Relaxed structures from a DFT study of the etch step (*Si)SiH3 + HF(g) → *SiH + SiH3F(g) (HF breaking the last Si-Si back bond) on Si(111), with one H on each top Si atom

They can include metastable forms and reference structures, such as a clean host or a free molecule. Learned potentials proposed many of the starting structures, and made any amorphous part.

A slab (1 F, 21 H and 55 Si atoms), relaxed in r2SCAN+rVV10 with the first 27 atoms held:
77
Lattice="11.531 0 0 -5.7655 9.9861 0 0 0 27.5" pbc="T T F"
H 1.922 1.11 6
H 5.765 1.11 6
H 9.609 1.11 6
H 0 4.438 6
H 3.844 4.438 6
H 7.687 4.438 6
H -1.922 7.767 6
H 1.922 7.767 6
H 5.766 7.767 6
Si 1.922 1.11 7.496
Si 5.765 1.11 7.496
Si 9.609 1.11 7.496
Si 0 4.438 7.496
Si 3.844 4.438 7.496
Si 7.687 4.438 7.496
Si -1.922 7.767 7.496
Si 1.922 7.767 7.496
Si 5.766 7.767 7.496
Si 0 0 8.28
Si 3.844 0 8.28
Si 7.687 0 8.28
Si -1.922 3.329 8.28
Si 1.922 3.329 8.28
Si 5.766 3.329 8.28
Si -3.844 6.657 8.28
Si 0 6.657 8.28
Si 3.844 6.657 8.28
Si 0 0 10.63
Si 3.841 0.001 10.629
Si -1.92 3.33 10.63
Si 1.922 3.329 10.63
Si 5.764 3.332 10.629
Si -3.842 6.66 10.63
Si 0.001 6.659 10.629
Si 3.844 6.659 10.63
Si 1.921 9.984 10.627
Si 0.002 2.221 11.418
Si 3.843 2.22 11.418
Si 7.687 2.217 11.408
Si -1.919 5.549 11.417
Si 1.923 5.549 11.42
Si 5.769 5.55 11.417
Si -3.844 8.878 11.422
Si -0.001 8.878 11.414
Si 3.844 8.878 11.414
Si 0.003 2.22 13.771
Si 3.843 2.225 13.772
Si 7.686 2.204 13.756
Si 1.928 5.549 13.773
Si -1.912 5.556 13.771
Si 5.755 5.557 13.771
Si -3.845 8.878 13.776
Si -0.001 8.876 13.764
Si 3.842 8.876 13.765
Si 1.925 1.111 14.538
Si 5.762 1.107 14.531
Si 9.612 1.108 14.53
Si 0.005 4.437 14.536
Si 7.689 4.431 14.488
Si -1.921 7.773 14.543
Si 1.921 7.77 14.533
Si 5.762 7.776 14.542
Si 3.844 4.439 14.556
H 1.922 1.11 16.033
H 5.773 1.107 16.027
H 9.602 1.111 16.025
H 0 4.44 16.032
H 7.709 4.36 15.994
H -1.906 7.774 16.036
H 1.917 7.778 16.027
H 5.741 7.786 16.034
Si 3.896 4.461 16.898
H 7.575 5.657 16.983
H 2.891 3.515 17.446
H 5.246 4.048 17.365
H 3.608 5.829 17.4
F 7.527 6.426 17.507

A slab (1 F, 21 H and 55 Si atoms), relaxed in r2SCAN+rVV10 with the first 27 atoms held:
77
Lattice="11.531 0 0 -5.7655 9.9861 0 0 0 27.5" pbc="T T F"
H 1.922 1.11 6
H 5.765 1.11 6
H 9.609 1.11 6
H 0 4.438 6
H 3.844 4.438 6
H 7.687 4.438 6
H -1.922 7.767 6
H 1.922 7.767 6
H 5.766 7.767 6
Si 1.922 1.11 7.496
Si 5.765 1.11 7.496
Si 9.609 1.11 7.496
Si 0 4.438 7.496
Si 3.844 4.438 7.496
Si 7.687 4.438 7.496
Si -1.922 7.767 7.496
Si 1.922 7.767 7.496
Si 5.766 7.767 7.496
Si 0 0 8.28
Si 3.844 0 8.28
Si 7.687 0 8.28
Si -1.922 3.329 8.28
Si 1.922 3.329 8.28
Si 5.766 3.329 8.28
Si -3.844 6.657 8.28
Si 0 6.657 8.28
Si 3.844 6.657 8.28
Si 0.001 0 10.63
Si 3.842 0 10.63
Si -1.92 3.328 10.63
Si 1.923 3.329 10.63
Si 5.764 3.33 10.63
Si -3.842 6.659 10.63
Si 0.002 6.657 10.63
Si 3.844 6.656 10.631
Si 1.921 9.982 10.625
Si 0.002 2.218 11.418
Si 3.845 2.218 11.418
Si 7.687 2.215 11.405
Si -1.92 5.548 11.416
Si 1.923 5.547 11.42
Si 5.77 5.55 11.419
Si -3.843 8.876 11.421
Si -0.001 8.875 11.414
Si 3.843 8.877 11.412
Si 0.003 2.218 13.77
Si 3.844 2.223 13.77
Si 7.687 2.2 13.752
Si 1.927 5.547 13.773
Si -1.911 5.554 13.769
Si 5.758 5.555 13.774
Si -3.844 8.875 13.773
Si -0.003 8.872 13.764
Si 3.842 8.875 13.76
Si 1.924 1.108 14.535
Si 5.764 1.105 14.529
Si 9.612 1.106 14.527
Si 0.005 4.436 14.535
Si 7.692 4.424 14.485
Si -1.922 7.77 14.542
Si 1.921 7.769 14.53
Si 5.761 7.776 14.54
Si 3.847 4.437 14.554
H 1.921 1.105 16.029
H 5.775 1.106 16.024
H 9.599 1.11 16.023
H 7.721 4.345 15.991
H 0 4.436 16.031
H -1.909 7.77 16.035
H 1.918 7.781 16.024
H 5.736 7.792 16.03
Si 3.913 4.46 16.895
H 7.556 5.632 16.967
H 5.242 3.978 17.353
H 3.702 5.842 17.396
H 2.864 3.57 17.454
F 7.499 6.407 17.48

A molecule (1 F, 3 H and 1 Si atoms), relaxed in r2SCAN+rVV10:
5
pbc="F F F"
Si -0.026 -0.023 0.021
H -1.151 -0.38 -0.868
H 0.682 -1.238 0.478
H -0.507 0.764 1.177
F 1.002 0.876 -0.807
